Relaxed crystal structures

CoNi4Al3 (Cmmm), relaxed in r2SCAN:
{"group": "Cmmm", "cell": {"a": 7.317, "b": 6.619, "c": 3.783}, "sites": [["Co", "2a", 0, 0, 0], ["Al", "2b", 0.5, 0, 0], ["Ni", "4e", 0.25, 0.25, 0], ["Al", "4h", 0.2205, 0, 0.5], ["Ni", "4j", 0, 0.2812, 0.5]]}

Ni2TiSb (Fm-3m), relaxed in r2SCAN:
{"group": "Fm-3m", "cell": {"a": 6.072}, "sites": [["Sb", "4a", 0, 0, 0], ["Ti", "4b", 0.5, 0.5, 0.5], ["Ni", "8c", 0.25, 0.25, 0.25]]}

Mn3Ni8Ga5 (Pm-3m), relaxed in r2SCAN:
{"group": "Pm-3m", "cell": {"a": 5.768}, "sites": [["Ga", "1a", 0, 0, 0], ["Mn", "3c", 0, 0.5, 0.5], ["Ga", "1b", 0.5, 0.5, 0.5], ["Ga", "3d", 0.5, 0, 0], ["Ni", "8g", 0.2469, 0.2469, 0.2469]]}

Ni7CuGe4 (Pm), relaxed in r2SCAN:
{"group": "Pm", "cell": {"a": 5.059, "b": 3.846, "c": 7.205, "beta": 89.84}, "sites": [["Cu", "1a", 0.04, 0, 0.205], ["Ni", "1a", 0.5418, 0, 0.2708], ["Ni", "1b", 0.4658, 0.5, 0.6968], ["Ni", "1b", 0.9632, 0.5, 0.7749], ["Ni", "1a", 0.1844, 0, 0.5429], ["Ni", "1a", 0.6775, 0, 0.9215], ["Ni", "1b", 0.3049, 0.5, 0.0464], ["Ni", "1b", 0.8292, 0.5, 0.4211], ["Ge", "1a", 0.7183, 0, 0.5952], ["Ge", "1a", 0.216, 0, 0.867], ["Ge", "1b", 0.7727, 0.5, 0.0914], ["Ge", "1b", 0.3038, 0.5, 0.3786]]}

Ni7CuSi4 (Pm), relaxed in r2SCAN:
{"group": "Pm", "cell": {"a": 4.91, "b": 3.743, "c": 7.034, "beta": 89.64}, "sites": [["Cu", "1a", 0.04, 0, 0.205], ["Ni", "1a", 0.5413, 0, 0.2788], ["Ni", "1b", 0.4616, 0.5, 0.6992], ["Ni", "1b", 0.9587, 0.5, 0.7825], ["Ni", "1a", 0.1778, 0, 0.5467], ["Ni", "1a", 0.6703, 0, 0.9285], ["Ni", "1b", 0.3079, 0.5, 0.0492], ["Ni", "1b", 0.8307, 0.5, 0.4273], ["Si", "1a", 0.7106, 0, 0.6021], ["Si", "1a", 0.2096, 0, 0.8687], ["Si", "1b", 0.7719, 0.5, 0.0988], ["Si", "1b", 0.3076, 0.5, 0.3822]]}

Ni7CuGeSi3 (Pm), relaxed in r2SCAN:
{"group": "Pm", "cell": {"a": 4.948, "b": 3.757, "c": 7.1, "beta": 89.38}, "sites": [["Cu", "1a", 0.044, 0, 0.207], ["Ni", "1a", 0.5372, 0, 0.2794], ["Ni", "1b", 0.4588, 0.5, 0.6936], ["Ni", "1b", 0.9586, 0.5, 0.7729], ["Ni", "1a", 0.1754, 0, 0.545], ["Ni", "1a", 0.6593, 0, 0.9166], ["Ni", "1b", 0.2974, 0.5, 0.0435], ["Ni", "1b", 0.8287, 0.5, 0.4276], ["Si", "1a", 0.7089, 0, 0.5963], ["Si", "1a", 0.2043, 0, 0.8641], ["Ge", "1b", 0.7706, 0.5, 0.0941], ["Si", "1b", 0.3027, 0.5, 0.3799]]}

Ni7CuGe2Si2 (Pm), relaxed in r2SCAN:
{"group": "Pm", "cell": {"a": 5.001, "b": 3.777, "c": 7.138, "beta": 89.69}, "sites": [["Cu", "1a", 0.044, 0, 0.207], ["Ni", "1a", 0.5345, 0, 0.2779], ["Ni", "1b", 0.4525, 0.5, 0.6988], ["Ni", "1b", 0.9613, 0.5, 0.7809], ["Ni", "1a", 0.1846, 0, 0.5453], ["Ni", "1a", 0.6571, 0, 0.9246], ["Ni", "1b", 0.2981, 0.5, 0.0478], ["Ni", "1b", 0.8378, 0.5, 0.4239], ["Ge", "1a", 0.7135, 0, 0.5995], ["Si", "1a", 0.2076, 0, 0.8668], ["Ge", "1b", 0.7693, 0.5, 0.096], ["Si", "1b", 0.304, 0.5, 0.3809]]}

Ni7CuGe2Si2 (P-62m), relaxed in r2SCAN:
{"group": "P-62m", "cell": {"a": 12.463, "c": 3.079}, "sites": [["Ni", "3f", 0.1347, 0, 0], ["Ni", "3f", 0.6264, 0, 0], ["Ni", "6j", 0.1335, 0.4987, 0], ["Cu", "3g", 0.307, 0, 0.5], ["Ni", "3g", 0.8092, 0, 0.5], ["Ni", "6k", 0.3129, 0.5109, 0.5], ["Si", "1b", 0, 0, 0.5], ["Si", "3g", 0.4989, 0, 0.5], ["Si", "2c", "1/3", "2/3", 0], ["Ge", "6j", 0.175, 0.3361, 0]]}

Ni7CuSi4 (P-62m), relaxed in r2SCAN:
{"group": "P-62m", "cell": {"a": 12.831, "c": 2.736}, "sites": [["Ni", "3f", 0.1469, 0, 0], ["Ni", "3f", 0.6425, 0, 0], ["Ni", "6j", 0.1428, 0.4969, 0], ["Cu", "3g", 0.3123, 0, 0.5], ["Ni", "3g", 0.8132, 0, 0.5], ["Ni", "6k", 0.3139, 0.5017, 0.5], ["Si", "1b", 0, 0, 0.5], ["Si", "3g", 0.5018, 0, 0.5], ["Si", "2c", "1/3", "2/3", 0], ["Si", "6j", 0.1729, 0.3342, 0]]}

Ni7CuGe2Si2 (P-62m), relaxed in r2SCAN:
{"group": "P-62m", "cell": {"a": 12.341, "c": 3.152}, "sites": [["Ni", "3f", 0.1317, 0, 0], ["Ni", "3f", 0.6346, 0, 0], ["Ni", "6j", 0.131, 0.5072, 0], ["Ni", "3g", 0.3111, 0, 0.5], ["Cu", "3g", 0.806, 0, 0.5], ["Ni", "6k", 0.3075, 0.5083, 0.5], ["Si", "1b", 0, 0, 0.5], ["Si", "3g", 0.5041, 0, 0.5], ["Si", "2c", "1/3", "2/3", 0], ["Ge", "6j", 0.1656, 0.3414, 0]]}
